Relaxed surfaces of TlGa2B3O9 (P-3c1)

Miller indices refer to the conventional cell with roughly a = 4.7 Å, c = 14.9 Å. A slab's termination, or an adsorbate's site, needn't be the most stable one. Unless it was free, the lattice is the bulk crystal's, which may come from another functional.

A (10-14) slab (24 B, 16 Ga, 72 O and 8 Tl atoms), relaxed in r2SCAN+rVV10:
120
Lattice="4.692 0 0 0 22.0131 0 0 0 24.5158" pbc="T T F"
O 1.68 9.169 7.208
O 3.012 20.175 7.208
O 3.098 5.365 7.41
O 1.594 16.372 7.41
O 1.447 1.924 7.469
O 3.245 12.93 7.469
B 2.216 8.123 7.892
B 2.476 19.129 7.892
O 3.645 1.161 8.041
O 3.595 7.979 7.953
O 1.047 12.168 8.041
O 1.097 18.985 7.953
B 2.263 1.096 8.133
O 0.949 4.512 8.118
B 2.359 4.51 8.138
Tl 4.69 10.063 8.123
B 2.429 12.103 8.133
B 2.333 15.516 8.138
O 3.743 15.519 8.118
Tl 0.002 21.069 8.123
Ga 4.529 6.231 8.227
Ga 0.163 17.238 8.227
Ga 0.039 2.746 8.384
Ga 4.653 13.752 8.384
O 1.428 7.243 8.648
O 3.264 18.25 8.648
O 1.742 0.073 8.977
O 3.031 3.618 9.012
O 2.95 11.08 8.977
O 1.661 14.625 9.012
O 4.106 6.055 10.076
O 0.586 17.062 10.076
O 0.693 2.406 10.176
O 0.816 9.808 10.233
O 3.999 13.413 10.176
O 3.876 20.814 10.233
Tl 2.27 7.072 10.802
O 3.334 9.073 10.844
Tl 2.422 18.079 10.802
O 1.358 20.08 10.844
O 3.299 1.505 10.895
B 4.683 1.496 10.943
Ga 2.361 3.298 10.851
O 1.356 4.999 10.9
B 4.679 5.073 10.86
Ga 2.368 10.779 10.897
B 0.009 12.502 10.943
O 1.393 12.511 10.895
Ga 2.331 14.305 10.851
O 3.336 16.006 10.9
B 0.013 16.079 10.86
Ga 2.324 21.786 10.897
B 0.007 9.008 10.991
B 4.685 20.014 10.991
O 3.903 4.237 11.605
O 0.789 15.244 11.605
O 0.68 0.594 11.716
O 4.012 11.601 11.716
O 0.563 8.057 11.813
O 4.129 19.064 11.813
O 1.783 2.967 12.702
O 2.909 13.973 12.702
O 1.666 10.43 12.8
O 3.026 21.436 12.8
O 3.135 6.787 12.91
O 1.557 17.793 12.91
B 2.339 2.016 13.524
B 2.353 13.023 13.524
Ga 4.67 0.245 13.619
O 0.99 6.025 13.616
B 2.355 9.528 13.573
O 3.739 9.519 13.62
Ga 0.022 11.252 13.619
O 3.702 17.031 13.616
O 0.953 20.526 13.62
B 2.337 20.535 13.573
O 3.704 1.951 13.672
Tl 0.076 3.952 13.713
B 2.359 5.952 13.656
Ga 4.677 7.726 13.665
O 0.988 12.957 13.672
Tl 4.616 14.958 13.713
B 2.333 16.958 13.656
Ga 0.015 18.732 13.665
O 1.53 1.216 14.283
O 1.653 8.618 14.34
O 3.162 12.223 14.283
O 3.039 19.625 14.34
O 2.932 4.969 14.44
O 1.76 15.975 14.44
O 4.007 7.406 15.504
O 0.604 10.951 15.538
O 0.685 18.412 15.504
O 4.088 21.958 15.538
O 0.918 3.781 15.868
O 3.774 14.788 15.868
Ga 2.307 8.278 16.131
Ga 2.385 19.285 16.131
Ga 2.509 4.793 16.289
Ga 2.183 15.799 16.289
Tl 2.348 0.961 16.393
O 1.397 6.512 16.398
B 4.679 6.514 16.378
B 0.083 9.928 16.383
Tl 2.344 11.968 16.393
B 0.013 17.521 16.378
O 3.295 17.518 16.398
B 4.609 20.935 16.383
O 3.393 9.863 16.475
O 1.299 20.869 16.475
B 0.13 2.902 16.624
O 3.443 3.045 16.563
B 4.562 13.908 16.624
O 1.249 14.052 16.563
O 0.899 9.101 17.047
O 3.793 20.107 17.047
O 3.94 5.659 17.106
O 0.752 16.665 17.106
O 0.666 1.855 17.308
O 4.026 12.862 17.308

A (10-14) slab (36 B, 24 Ga, 108 O and 12 Tl atoms), relaxed in r2SCAN+rVV10 with the first 60 atoms held:
180
Lattice="4.692 0 0 0 22.0131 0 0 0 29.9966" pbc="T T F"
O 1.778 3.001 12.681
O 2.914 14.008 12.681
O 1.655 10.399 12.82
O 3.037 21.406 12.82
O 3.142 6.767 12.982
O 1.55 17.774 12.982
B 2.346 2.061 13.501
B 2.346 13.068 13.501
Ga 0 0.28 13.559
O 3.71 1.983 13.611
Tl 0 4.012 13.628
O 0.982 6.041 13.646
B 2.346 9.515 13.628
O 3.729 9.515 13.628
Ga 0 11.286 13.559
O 0.982 12.99 13.611
Tl 0 15.018 13.628
O 3.71 17.047 13.646
O 0.963 20.522 13.628
B 2.346 20.522 13.628
Ga 0 7.744 13.698
Ga 0 18.751 13.698
B 2.346 5.963 13.755
B 2.346 16.969 13.755
O 1.55 1.257 14.274
O 3.142 12.263 14.274
O 1.655 8.631 14.436
O 3.037 19.638 14.436
O 2.914 5.023 14.575
O 1.778 16.029 14.575
O 4.124 0.001 15.421
O 0.568 11.008 15.421
O 4.001 7.399 15.561
O 0.691 18.406 15.561
O 0.796 3.767 15.722
O 3.896 14.773 15.722
B 0 10.068 16.241
B 0 21.074 16.241
Ga 2.346 8.286 16.299
Ga 2.346 19.293 16.299
Tl 2.346 1.012 16.368
O 3.328 3.04 16.386
Ga 2.346 4.744 16.438
B 0 6.515 16.368
O 1.383 6.515 16.368
O 3.328 9.99 16.351
Tl 2.346 12.018 16.368
O 1.364 14.047 16.386
Ga 2.346 15.751 16.438
B 0 17.522 16.368
O 3.309 17.522 16.368
O 1.364 20.996 16.351
B 0 2.962 16.496
B 0 13.969 16.496
O 0.796 9.263 17.015
O 3.896 20.27 17.015
O 4.001 5.631 17.176
O 0.691 16.637 17.176
O 0.568 2.022 17.316
O 4.124 13.029 17.316
O 1.674 9.169 7.22
O 3.018 20.176 7.22
O 3.094 5.371 7.403
O 1.598 16.378 7.403
O 1.444 1.908 7.469
O 3.248 12.915 7.469
O 3.592 7.982 7.942
B 2.211 8.119 7.901
O 1.1 18.988 7.942
B 2.481 19.126 7.901
O 3.643 1.157 8.043
O 1.049 12.163 8.043
B 2.262 1.086 8.139
O 0.942 4.512 8.103
B 2.353 4.515 8.128
Tl 4.683 10.057 8.13
B 2.43 12.093 8.139
B 2.339 15.522 8.128
O 3.75 15.519 8.103
Tl 0.009 21.064 8.13
Ga 4.527 6.247 8.214
Ga 0.165 17.253 8.214
Ga 0.033 2.745 8.366
Ga 4.659 13.751 8.366
O 1.431 7.241 8.661
O 3.261 18.247 8.661
O 1.743 0.067 8.991
O 3.023 3.619 9
O 2.949 11.074 8.991
O 1.669 14.625 9
O 4.094 6.077 10.061
O 0.598 17.084 10.061
O 0.683 2.408 10.163
O 0.808 9.797 10.247
O 4.009 13.415 10.163
O 3.884 20.803 10.247
Ga 2.342 3.292 10.83
B 4.669 5.088 10.826
Ga 2.35 14.298 10.83
B 0.023 16.095 10.826
O 3.297 1.492 10.885
B 4.678 1.495 10.927
O 1.342 5.005 10.88
Tl 2.274 7.061 10.859
O 3.33 9.059 10.852
Ga 2.356 10.757 10.914
B 0.014 12.502 10.927
O 1.395 12.499 10.885
O 3.35 16.012 10.88
Tl 2.418 18.067 10.859
O 1.362 20.066 10.852
Ga 2.336 21.763 10.914
B 0.003 8.995 11.005
B 4.689 20.002 11.005
O 3.881 4.252 11.561
O 0.811 15.259 11.561
O 0.688 0.601 11.706
O 4.004 11.608 11.706
O 0.556 8.048 11.835
O 4.136 19.055 11.835
O 2.902 7.982 18.162
O 1.79 18.989 18.162
O 1.658 4.422 18.291
O 3.034 15.429 18.291
O 3.157 0.772 18.435
O 1.535 11.778 18.435
B 2.349 7.035 18.992
B 2.343 18.042 18.992
O 1.004 0.019 19.116
B 2.36 3.528 19.069
O 3.741 3.531 19.111
Ga 0.01 5.274 19.082
O 0.984 6.971 19.144
Tl 4.62 8.97 19.138
O 3.688 11.025 19.116
O 0.951 14.538 19.111
B 2.332 14.535 19.069
Ga 4.682 16.28 19.082
O 3.708 17.978 19.144
Tl 0.072 19.976 19.138
Ga 0.004 1.732 19.167
B 2.323 10.942 19.171
Ga 4.688 12.739 19.167
B 2.369 21.948 19.171
O 3.154 6.234 19.75
O 1.538 17.24 19.75
O 1.663 2.615 19.834
O 3.029 13.622 19.834
O 1.748 9.953 19.936
O 2.944 20.959 19.936
O 4.015 1.405 20.996
O 0.603 4.956 21.006
O 0.677 12.411 20.996
O 4.089 15.963 21.006
O 3.777 8.79 21.336
O 0.915 19.796 21.336
Ga 2.313 2.279 21.631
Ga 2.379 13.285 21.631
Ga 2.181 9.784 21.782
Ga 2.511 20.79 21.782
O 1.404 0.511 21.893
B 4.685 0.509 21.869
B 0.084 3.938 21.858
Tl 2.337 5.973 21.866
B 0.007 11.515 21.869
O 3.288 11.518 21.893
B 4.608 14.944 21.858
Tl 2.355 16.979 21.866
O 3.395 3.867 21.953
O 1.297 14.874 21.953
B 4.557 7.911 22.095
O 1.246 8.048 22.055
B 0.135 18.918 22.095
O 3.446 19.055 22.055
O 0.902 3.115 22.528
O 3.789 14.122 22.528
O 0.748 10.659 22.593
O 3.944 21.665 22.593
O 4.02 6.861 22.777
O 0.672 17.868 22.777
